Relaxed structures from a DFT study of a neutral P atom on Si's site in clean Si(001)-2×1, with its top layer of As

They can include metastable forms and reference structures, such as a clean host or a free molecule. Learned potentials proposed many of the starting structures, and made any amorphous part.

A slab (As16H32PSi207, net moment 0.7 μB), relaxed in r2SCAN+rVV10 with the first 64 atoms held:
256
Lattice="15.3748 0 0 0 15.3748 0 0 0 32.5" pbc="T T F"
H 1.133 1.922 6
H 2.711 1.922 6
H 4.977 1.922 6
H 6.554 1.922 6
H 8.82 1.922 6
H 10.398 1.922 6
H 12.664 1.922 6
H 14.242 1.922 6
H 1.133 5.766 6
H 2.711 5.766 6
H 4.977 5.766 6
H 6.554 5.766 6
H 8.82 5.766 6
H 10.398 5.766 6
H 12.664 5.766 6
H 14.242 5.766 6
H 1.133 9.609 6
H 2.711 9.609 6
H 4.977 9.609 6
H 6.554 9.609 6
H 8.82 9.609 6
H 10.398 9.609 6
H 12.664 9.609 6
H 14.242 9.609 6
H 1.133 13.453 6
H 2.711 13.453 6
H 4.977 13.453 6
H 6.554 13.453 6
H 8.82 13.453 6
H 10.398 13.453 6
H 12.664 13.453 6
H 14.242 13.453 6
Si 0 1.922 6.968
Si 3.844 1.922 6.968
Si 7.687 1.922 6.968
Si 11.531 1.922 6.968
Si 0 5.766 6.968
Si 3.844 5.766 6.968
Si 7.687 5.766 6.968
Si 11.531 5.766 6.968
Si 0 9.609 6.968
Si 3.844 9.609 6.968
Si 7.687 9.609 6.968
Si 11.531 9.609 6.968
Si 0 13.453 6.968
Si 3.844 13.453 6.968
Si 7.687 13.453 6.968
Si 11.531 13.453 6.968
Si 0 0 8.327
Si 3.844 0 8.327
Si 7.687 0 8.327
Si 11.531 0 8.327
Si 0 3.844 8.327
Si 3.844 3.844 8.327
Si 7.687 3.844 8.327
Si 11.531 3.844 8.327
Si 0 7.687 8.327
Si 3.844 7.687 8.327
Si 7.687 7.687 8.327
Si 11.531 7.687 8.327
Si 0 11.531 8.327
Si 3.844 11.531 8.327
Si 7.687 11.531 8.327
Si 11.531 11.531 8.327
Si 5.766 0 9.688
Si 9.609 -0.001 9.68
Si 13.453 0 9.688
Si 1.922 3.844 9.68
Si 5.766 3.843 9.688
Si 9.609 3.844 9.68
Si 13.453 3.843 9.688
Si 1.922 7.687 9.68
Si 5.766 7.688 9.688
Si 9.609 7.687 9.68
Si 13.453 7.688 9.688
Si 1.922 11.533 9.681
Si 5.766 11.531 9.688
Si 9.609 11.532 9.68
Si 13.453 11.531 9.688
Si 1.922 15.373 9.681
Si 1.922 1.921 11.034
Si 5.766 1.922 11.05
Si 9.609 1.922 11.034
Si 13.453 1.921 11.05
Si 1.922 5.766 11.035
Si 5.765 5.766 11.05
Si 9.609 5.766 11.034
Si 13.453 5.765 11.05
Si 1.922 9.61 11.034
Si 5.765 9.61 11.049
Si 9.609 9.61 11.034
Si 13.453 9.609 11.05
Si 1.922 13.453 11.039
Si 9.609 13.453 11.036
Si 5.766 13.453 11.051
Si 13.453 13.453 11.051
Si 0.009 1.921 12.4
Si 3.835 1.921 12.4
Si 7.697 1.922 12.4
Si 11.522 1.921 12.4
Si 0.009 5.765 12.401
Si 3.835 5.766 12.401
Si 7.697 5.766 12.4
Si 11.522 5.765 12.4
Si 0.009 9.61 12.4
Si 3.834 9.61 12.4
Si 7.697 9.61 12.4
Si 11.521 9.609 12.4
Si 0.006 13.453 12.405
Si 3.837 13.453 12.405
Si 7.697 13.453 12.403
Si 11.522 13.453 12.403
Si 0.012 0.002 13.763
Si 3.832 0.002 13.762
Si 7.702 0.001 13.761
Si 11.517 0.001 13.76
Si 0.015 3.843 13.757
Si 3.829 3.842 13.758
Si 7.702 3.844 13.757
Si 11.517 3.843 13.758
Si 0.015 7.689 13.758
Si 3.829 7.688 13.757
Si 7.701 7.688 13.758
Si 11.517 7.687 13.757
Si 0.012 11.529 13.762
Si 3.832 11.529 13.763
Si 7.702 11.53 13.76
Si 11.516 11.53 13.761
Si 1.922 -0.001 15.147
Si 5.769 0.004 15.093
Si 9.609 0 15.149
Si 13.45 0.004 15.092
Si 1.922 3.843 15.146
Si 5.765 3.842 15.085
Si 9.61 3.843 15.145
Si 13.453 3.841 15.085
Si 1.921 7.688 15.146
Si 5.765 7.69 15.085
Si 9.609 7.688 15.145
Si 13.453 7.689 15.085
Si 1.922 11.532 15.147
Si 5.768 11.528 15.092
Si 9.61 11.531 15.149
Si 13.449 11.527 15.093
Si 5.769 1.928 16.441
Si 13.45 1.927 16.44
Si 5.758 5.766 16.426
Si 13.46 5.765 16.426
Si 5.768 9.604 16.44
Si 13.449 9.603 16.441
Si 5.764 13.453 16.433
Si 13.454 13.453 16.433
Si 1.922 1.921 16.516
Si 9.61 1.924 16.52
Si 1.922 5.766 16.514
Si 9.609 5.766 16.514
Si 1.922 9.61 16.516
Si 9.609 9.607 16.52
Si 1.922 13.453 16.518
Si 9.609 13.453 16.52
Si 3.886 1.921 17.831
Si 7.653 1.924 17.842
Si 11.567 1.926 17.841
Si 15.333 1.919 17.831
Si 3.888 5.766 17.829
Si 7.636 5.766 17.818
Si 11.583 5.765 17.818
Si 15.331 5.765 17.829
Si 3.885 9.612 17.831
Si 7.652 9.605 17.841
Si 11.566 9.607 17.843
Si 15.333 9.61 17.831
Si 3.889 13.453 17.832
Si 7.64 13.453 17.831
Si 11.579 13.453 17.831
Si 15.329 13.453 17.832
Si 3.906 0 19.19
Si 11.601 -0.001 19.191
Si 15.312 -0.001 19.192
Si 3.901 3.844 19.185
Si 15.318 3.842 19.184
Si 7.611 3.861 19.194
Si 11.61 3.862 19.194
Si 3.9 7.689 19.184
Si 7.608 7.669 19.194
Si 11.608 7.67 19.194
Si 15.317 7.687 19.185
Si 3.907 11.533 19.192
Si 7.618 11.532 19.191
Si 11.601 11.533 19.193
Si 15.313 11.531 19.19
Si 7.617 15.373 19.193
Si 1.921 -0.001 20.416
Si 9.608 0.001 20.402
Si 1.923 3.843 20.417
Si 9.612 3.854 20.404
Si 1.92 7.688 20.417
Si 9.606 7.677 20.403
Si 1.923 11.533 20.416
Si 9.61 11.53 20.403
Si 5.752 3.837 20.667
Si 13.464 3.836 20.667
Si 5.754 7.695 20.667
Si 13.467 7.695 20.667
Si 5.761 11.534 20.674
Si 13.456 11.534 20.675
Si 5.763 15.372 20.675
Si 13.458 15.371 20.675
Si 1.922 1.921 21.716
Si 9.61 1.925 21.71
Si 1.922 5.766 21.717
P 9.609 5.766 21.685
Si 1.922 9.611 21.716
Si 9.609 9.606 21.71
Si 1.922 13.453 21.719
Si 9.609 13.453 21.716
Si 5.755 1.92 22.08
Si 13.462 1.92 22.081
Si 5.754 5.766 22.051
Si 13.465 5.765 22.051
Si 5.756 9.612 22.081
Si 13.463 9.611 22.08
Si 5.761 13.453 22.087
Si 13.457 13.453 22.087
Si 0.182 1.921 23.246
Si 3.661 1.92 23.246
Si 7.861 1.91 23.221
Si 11.357 1.911 23.223
Si 0.175 5.766 23.25
Si 3.668 5.765 23.25
Si 7.876 5.768 23.189
Si 11.343 5.764 23.188
Si 0.182 9.611 23.246
Si 3.662 9.611 23.245
Si 7.862 9.621 23.223
Si 11.357 9.621 23.221
Si 0.179 13.454 23.246
Si 3.665 13.452 23.246
Si 7.861 13.454 23.238
Si 11.358 13.452 23.238
As 8.341 3.863 24.606
As 10.875 3.861 24.609
As 8.343 7.67 24.61
As 10.878 7.668 24.605
As 0.647 0.001 24.674
As 3.198 0 24.673
As 8.334 0.006 24.663
As 10.883 0.005 24.66
As 0.644 3.843 24.672
As 3.198 3.842 24.675
As 0.646 7.69 24.675
As 3.199 7.688 24.672
As 0.646 11.532 24.673
As 3.197 11.53 24.674
As 8.335 11.527 24.66
As 10.884 11.525 24.662

A slab (As16H32PSi207, net moment 0.8 μB), relaxed in r2SCAN+rVV10 with the first 64 atoms held:
256
Lattice="15.3748 0 0 0 15.3748 0 0 0 32.5" pbc="T T F"
H 1.133 1.922 6
H 2.711 1.922 6
H 4.977 1.922 6
H 6.554 1.922 6
H 8.82 1.922 6
H 10.398 1.922 6
H 12.664 1.922 6
H 14.242 1.922 6
H 1.133 5.766 6
H 2.711 5.766 6
H 4.977 5.766 6
H 6.554 5.766 6
H 8.82 5.766 6
H 10.398 5.766 6
H 12.664 5.766 6
H 14.242 5.766 6
H 1.133 9.609 6
H 2.711 9.609 6
H 4.977 9.609 6
H 6.554 9.609 6
H 8.82 9.609 6
H 10.398 9.609 6
H 12.664 9.609 6
H 14.242 9.609 6
H 1.133 13.453 6
H 2.711 13.453 6
H 4.977 13.453 6
H 6.554 13.453 6
H 8.82 13.453 6
H 10.398 13.453 6
H 12.664 13.453 6
H 14.242 13.453 6
Si 0 1.922 6.968
Si 3.844 1.922 6.968
Si 7.687 1.922 6.968
Si 11.531 1.922 6.968
Si 0 5.766 6.968
Si 3.844 5.766 6.968
Si 7.687 5.766 6.968
Si 11.531 5.766 6.968
Si 0 9.609 6.968
Si 3.844 9.609 6.968
Si 7.687 9.609 6.968
Si 11.531 9.609 6.968
Si 0 13.453 6.968
Si 3.844 13.453 6.968
Si 7.687 13.453 6.968
Si 11.531 13.453 6.968
Si 0 0 8.327
Si 3.844 0 8.327
Si 7.687 0 8.327
Si 11.531 0 8.327
Si 0 3.844 8.327
Si 3.844 3.844 8.327
Si 7.687 3.844 8.327
Si 11.531 3.844 8.327
Si 0 7.687 8.327
Si 3.844 7.687 8.327
Si 7.687 7.687 8.327
Si 11.531 7.687 8.327
Si 0 11.531 8.327
Si 3.844 11.531 8.327
Si 7.687 11.531 8.327
Si 11.531 11.531 8.327
Si 1.922 0 9.68
Si 5.766 0 9.688
Si 9.61 0 9.68
Si 13.453 0 9.689
Si 1.922 3.844 9.679
Si 5.766 3.843 9.688
Si 9.609 3.843 9.68
Si 13.453 3.844 9.688
Si 1.922 7.687 9.68
Si 5.766 7.687 9.688
Si 9.609 7.687 9.68
Si 13.453 7.687 9.689
Si 1.922 11.531 9.68
Si 5.765 11.531 9.688
Si 9.609 11.531 9.679
Si 13.453 11.531 9.688
Si 1.921 1.922 11.035
Si 9.61 1.922 11.035
Si 1.922 5.766 11.035
Si 5.766 5.765 11.05
Si 9.61 5.766 11.035
Si 1.921 9.609 11.035
Si 5.765 9.61 11.05
Si 9.61 9.609 11.035
Si 1.921 13.453 11.035
Si 9.61 13.452 11.035
Si 5.766 1.922 11.051
Si 13.453 1.924 11.051
Si 13.453 5.765 11.051
Si 13.453 9.609 11.051
Si 5.765 13.453 11.05
Si 13.452 13.452 11.051
Si 0.009 1.925 12.403
Si 3.834 1.922 12.401
Si 7.698 1.922 12.401
Si 11.522 1.923 12.403
Si 0.01 5.766 12.402
Si 3.835 5.764 12.4
Si 7.697 5.765 12.4
Si 11.522 5.765 12.402
Si 0.01 9.61 12.402
Si 3.834 9.61 12.4
Si 7.696 9.61 12.4
Si 11.522 9.608 12.402
Si 11.522 13.45 12.404
Si 0.009 13.452 12.402
Si 3.833 13.452 12.401
Si 7.697 13.453 12.401
Si 0.014 0.001 13.758
Si 3.829 0 13.758
Si 7.703 0 13.758
Si 11.518 -0.001 13.758
Si 0.016 3.847 13.764
Si 3.829 3.843 13.759
Si 7.704 3.844 13.76
Si 11.517 3.845 13.763
Si 0.015 7.688 13.76
Si 3.829 7.687 13.757
Si 7.703 7.687 13.757
Si 11.517 7.687 13.761
Si 0.014 11.531 13.762
Si 3.828 11.53 13.76
Si 7.702 11.531 13.759
Si 11.515 11.527 13.764
Si 1.92 0.001 15.146
Si 5.766 0 15.084
Si 9.611 -0.001 15.146
Si 13.453 0 15.087
Si 5.767 3.84 15.086
Si 13.453 3.843 15.091
Si 1.924 7.688 15.149
Si 5.766 7.687 15.084
Si 9.607 7.686 15.149
Si 13.453 7.687 15.09
Si 5.765 11.534 15.085
Si 13.453 11.531 15.09
Si 1.926 3.848 15.155
Si 9.608 3.845 15.154
Si 1.922 11.53 15.153
Si 9.605 11.527 15.155
Si 5.767 1.921 16.432
Si 13.454 1.922 16.435
Si 5.766 5.763 16.427
Si 13.454 5.765 16.436
Si 5.766 9.611 16.427
Si 13.453 9.609 16.436
Si 5.766 13.453 16.432
Si 13.453 13.452 16.435
Si 1.921 1.921 16.519
Si 9.614 1.918 16.519
Si 1.925 5.776 16.53
Si 9.608 5.774 16.527
Si 1.923 9.602 16.526
Si 9.607 9.598 16.53
Si 1.918 13.457 16.518
Si 9.611 13.453 16.519
Si 3.889 1.92 17.83
Si 7.645 1.915 17.829
Si 11.579 1.92 17.837
Si 15.329 1.92 17.837
Si 3.902 5.763 17.84
Si 7.632 5.755 17.835
Si 11.578 5.764 17.839
Si 15.33 5.765 17.839
Si 3.898 9.62 17.832
Si 7.63 9.611 17.84
Si 11.577 9.609 17.839
Si 15.33 9.609 17.839
Si 3.887 13.459 17.829
Si 7.643 13.455 17.83
Si 11.578 13.454 17.837
Si 15.328 13.454 17.837
Si 3.907 0.002 19.192
Si 11.599 0 19.198
Si 15.308 -0.001 19.198
Si 3.908 3.839 19.19
Si 7.626 3.835 19.188
Si 11.601 3.841 19.196
Si 15.307 3.842 19.195
Si 3.896 7.696 19.185
Si 7.634 7.679 19.189
Si 11.595 7.687 19.194
Si 15.31 7.686 19.194
Si 3.907 11.538 19.187
Si 7.626 11.535 19.19
Si 11.6 11.532 19.195
Si 15.307 11.533 19.196
Si 7.625 15.372 19.192
Si 1.922 0 20.417
Si 1.922 3.841 20.417
Si 9.612 3.838 20.417
Si 1.922 7.69 20.427
Si 9.609 7.683 20.429
Si 1.922 11.535 20.416
Si 9.612 11.532 20.417
Si 9.61 15.373 20.418
Si 5.766 -0.001 20.672
Si 13.454 -0.001 20.689
Si 5.769 3.85 20.663
Si 13.454 3.842 20.687
P 5.766 7.686 20.659
Si 13.453 7.687 20.688
Si 5.765 11.523 20.661
Si 13.454 11.532 20.687
Si 1.924 1.921 21.722
Si 9.611 1.919 21.722
Si 1.915 5.764 21.716
Si 9.619 5.758 21.72
Si 1.914 9.614 21.718
Si 9.618 9.61 21.717
Si 1.922 13.454 21.721
Si 9.609 13.452 21.722
Si 5.767 1.928 22.087
Si 13.454 1.922 22.099
Si 5.772 5.776 22.075
Si 13.456 5.764 22.096
Si 5.764 9.596 22.072
Si 13.452 9.61 22.096
Si 5.766 13.445 22.086
Si 13.454 13.451 22.099
Si 3.674 1.921 23.241
Si 7.862 1.92 23.243
Si 3.667 5.79 23.229
Si 7.87 5.785 23.233
Si 3.664 9.587 23.23
Si 7.867 9.582 23.229
Si 3.672 13.453 23.243
Si 7.859 13.452 23.241
Si 0.184 1.924 23.253
Si 11.351 1.92 23.253
Si 0.18 5.769 23.253
Si 11.357 5.762 23.255
Si 0.178 9.61 23.254
Si 11.353 9.604 23.253
Si 11.349 13.449 23.254
Si 0.182 13.453 23.252
As 0.656 0.002 24.679
As 3.209 -0.001 24.674
As 8.323 -0.001 24.675
As 0.672 3.849 24.674
As 8.309 3.848 24.662
As 10.867 3.842 24.677
As 3.23 3.855 24.656
As 0.65 7.69 24.68
As 3.205 7.687 24.676
As 8.328 7.686 24.678
As 10.883 7.683 24.679
As 0.669 11.53 24.675
As 3.227 11.523 24.66
As 8.302 11.517 24.656
As 10.86 11.524 24.674
As 10.876 15.371 24.679

A slab (As16H32PSi207, net moment 0.7 μB), relaxed in r2SCAN+rVV10 with the first 64 atoms held:
256
Lattice="15.3748 0 0 0 15.3748 0 0 0 32.5" pbc="T T F"
H 1.133 1.922 6
H 2.711 1.922 6
H 4.977 1.922 6
H 6.554 1.922 6
H 8.82 1.922 6
H 10.398 1.922 6
H 12.664 1.922 6
H 14.242 1.922 6
H 1.133 5.766 6
H 2.711 5.766 6
H 4.977 5.766 6
H 6.554 5.766 6
H 8.82 5.766 6
H 10.398 5.766 6
H 12.664 5.766 6
H 14.242 5.766 6
H 1.133 9.609 6
H 2.711 9.609 6
H 4.977 9.609 6
H 6.554 9.609 6
H 8.82 9.609 6
H 10.398 9.609 6
H 12.664 9.609 6
H 14.242 9.609 6
H 1.133 13.453 6
H 2.711 13.453 6
H 4.977 13.453 6
H 6.554 13.453 6
H 8.82 13.453 6
H 10.398 13.453 6
H 12.664 13.453 6
H 14.242 13.453 6
Si 0 1.922 6.968
Si 3.844 1.922 6.968
Si 7.687 1.922 6.968
Si 11.531 1.922 6.968
Si 0 5.766 6.968
Si 3.844 5.766 6.968
Si 7.687 5.766 6.968
Si 11.531 5.766 6.968
Si 0 9.609 6.968
Si 3.844 9.609 6.968
Si 7.687 9.609 6.968
Si 11.531 9.609 6.968
Si 0 13.453 6.968
Si 3.844 13.453 6.968
Si 7.687 13.453 6.968
Si 11.531 13.453 6.968
Si 0 0 8.327
Si 3.844 0 8.327
Si 7.687 0 8.327
Si 11.531 0 8.327
Si 0 3.844 8.327
Si 3.844 3.844 8.327
Si 7.687 3.844 8.327
Si 11.531 3.844 8.327
Si 0 7.687 8.327
Si 3.844 7.687 8.327
Si 7.687 7.687 8.327
Si 11.531 7.687 8.327
Si 0 11.531 8.327
Si 3.844 11.531 8.327
Si 7.687 11.531 8.327
Si 11.531 11.531 8.327
Si 1.922 0 9.682
Si 5.765 0 9.688
Si 9.609 0 9.68
Si 13.453 0 9.688
Si 1.922 3.844 9.68
Si 5.766 3.844 9.688
Si 9.609 3.843 9.679
Si 13.453 3.843 9.688
Si 1.922 7.687 9.68
Si 5.766 7.688 9.688
Si 9.609 7.687 9.679
Si 13.453 7.687 9.688
Si 1.922 11.531 9.68
Si 5.766 11.531 9.688
Si 9.609 11.531 9.679
Si 13.453 11.531 9.688
Si 1.922 1.924 11.038
Si 9.61 1.922 11.035
Si 13.454 1.922 11.05
Si 1.922 5.765 11.035
Si 5.765 5.766 11.05
Si 9.609 5.765 11.033
Si 13.453 5.766 11.05
Si 1.922 9.609 11.035
Si 5.765 9.609 11.05
Si 9.609 9.61 11.033
Si 13.453 9.609 11.05
Si 1.921 13.45 11.038
Si 5.765 13.453 11.05
Si 9.609 13.452 11.035
Si 5.765 1.922 11.05
Si 13.453 13.453 11.05
Si 0.008 1.925 12.403
Si 3.837 1.925 12.404
Si 7.697 1.923 12.401
Si 11.523 1.922 12.4
Si 0.008 5.766 12.401
Si 3.835 5.766 12.401
Si 7.697 5.766 12.399
Si 11.521 5.765 12.399
Si 0.009 9.609 12.401
Si 3.835 9.609 12.401
Si 7.697 9.61 12.399
Si 11.521 9.609 12.399
Si 0.007 13.45 12.404
Si 3.836 13.45 12.403
Si 7.696 13.453 12.4
Si 11.522 13.452 12.401
Si 0.014 0.001 13.758
Si 3.829 0 13.758
Si 7.701 0.001 13.758
Si 11.517 -0.001 13.758
Si 0.013 3.847 13.763
Si 3.832 3.848 13.764
Si 7.703 3.845 13.758
Si 11.517 3.845 13.758
Si 0.014 7.688 13.759
Si 3.83 7.687 13.759
Si 7.701 7.688 13.757
Si 11.517 7.687 13.757
Si 0.011 11.526 13.764
Si 3.831 11.528 13.763
Si 7.701 11.53 13.758
Si 11.516 11.53 13.758
Si 1.922 0 15.146
Si 5.765 0 15.085
Si 9.609 0 15.145
Si 13.453 0 15.085
Si 1.922 3.845 15.147
Si 9.61 3.841 15.144
Si 13.448 3.849 15.093
Si 5.772 3.85 15.094
Si 1.922 7.687 15.147
Si 5.767 7.688 15.086
Si 9.609 7.687 15.145
Si 13.451 7.687 15.086
Si 1.921 11.53 15.148
Si 5.77 11.526 15.093
Si 9.608 11.534 15.144
Si 13.447 11.525 15.094
Si 5.764 1.922 16.43
Si 13.455 1.921 16.43
Si 5.77 5.779 16.443
Si 13.45 5.777 16.441
Si 5.768 9.598 16.441
Si 13.449 9.596 16.443
Si 5.763 13.454 16.43
Si 13.455 13.453 16.43
Si 1.921 1.924 16.516
Si 9.609 1.922 16.516
Si 1.923 5.766 16.517
Si 9.611 5.763 16.513
Si 1.921 9.609 16.517
Si 9.607 9.611 16.513
Si 1.923 13.451 16.516
Si 9.61 13.452 16.516
Si 3.888 1.923 17.83
Si 7.641 1.919 17.826
Si 11.578 1.92 17.827
Si 15.331 1.922 17.83
Si 3.889 5.766 17.832
Si 7.656 5.763 17.84
Si 11.566 5.762 17.837
Si 15.331 5.765 17.833
Si 3.887 9.61 17.833
Si 7.653 9.613 17.837
Si 11.563 9.612 17.84
Si 15.33 9.608 17.831
Si 3.888 13.453 17.83
Si 7.641 13.455 17.827
Si 11.578 13.456 17.826
Si 15.331 13.452 17.83
Si 3.907 0 19.187
Si 7.617 0 19.186
Si 11.601 0 19.187
Si 15.312 0 19.187
Si 3.905 3.845 19.188
Si 7.613 3.839 19.188
Si 11.605 3.84 19.187
Si 15.314 3.842 19.189
Si 3.912 7.688 19.184
Si 7.616 7.69 19.202
Si 11.602 7.685 19.203
Si 15.307 7.687 19.184
Si 3.905 11.533 19.189
Si 7.613 11.535 19.188
Si 11.606 11.536 19.188
Si 15.314 11.53 19.188
Si 1.922 0 20.413
Si 9.609 0 20.4
Si 1.922 3.843 20.414
Si 9.61 3.855 20.386
Si 1.922 7.688 20.414
P 9.609 7.687 20.406
Si 1.922 11.532 20.414
Si 9.609 11.52 20.386
Si 5.761 0 20.669
Si 13.457 0 20.669
Si 5.758 3.843 20.673
Si 13.459 3.842 20.673
Si 5.76 7.688 20.682
Si 13.459 7.687 20.683
Si 5.759 11.533 20.673
Si 13.46 11.532 20.673
Si 1.922 1.921 21.715
Si 9.61 1.929 21.703
Si 1.922 5.766 21.713
Si 9.61 5.784 21.697
Si 1.921 9.609 21.714
Si 9.608 9.591 21.697
Si 9.609 13.446 21.703
Si 1.921 13.454 21.715
Si 5.759 1.921 22.079
Si 13.461 1.921 22.079
Si 5.747 5.765 22.078
Si 13.47 5.764 22.079
Si 5.749 9.61 22.079
Si 13.471 9.61 22.079
Si 5.757 13.454 22.079
Si 13.46 13.454 22.079
Si 0.18 1.922 23.242
Si 3.665 1.92 23.244
Si 7.861 1.922 23.22
Si 11.358 1.921 23.221
Si 0.186 5.766 23.246
Si 3.658 5.766 23.245
Si 7.85 5.797 23.213
Si 11.369 5.795 23.213
Si 0.185 9.61 23.246
Si 3.658 9.609 23.246
Si 7.85 9.581 23.213
Si 11.369 9.578 23.213
Si 0.179 13.454 23.243
Si 3.664 13.453 23.242
Si 7.861 13.454 23.221
Si 11.358 13.453 23.22
As 8.335 3.87 24.614
As 10.883 3.866 24.616
As 8.335 11.509 24.615
As 10.884 11.505 24.615
As 0.645 0 24.671
As 3.199 0 24.67
As 8.334 0 24.651
As 10.885 0 24.651
As 0.646 3.844 24.67
As 3.199 3.841 24.671
As 0.646 7.687 24.674
As 3.198 7.688 24.673
As 8.332 7.687 24.659
As 10.887 7.687 24.659
As 0.645 11.534 24.67
As 3.197 11.531 24.671
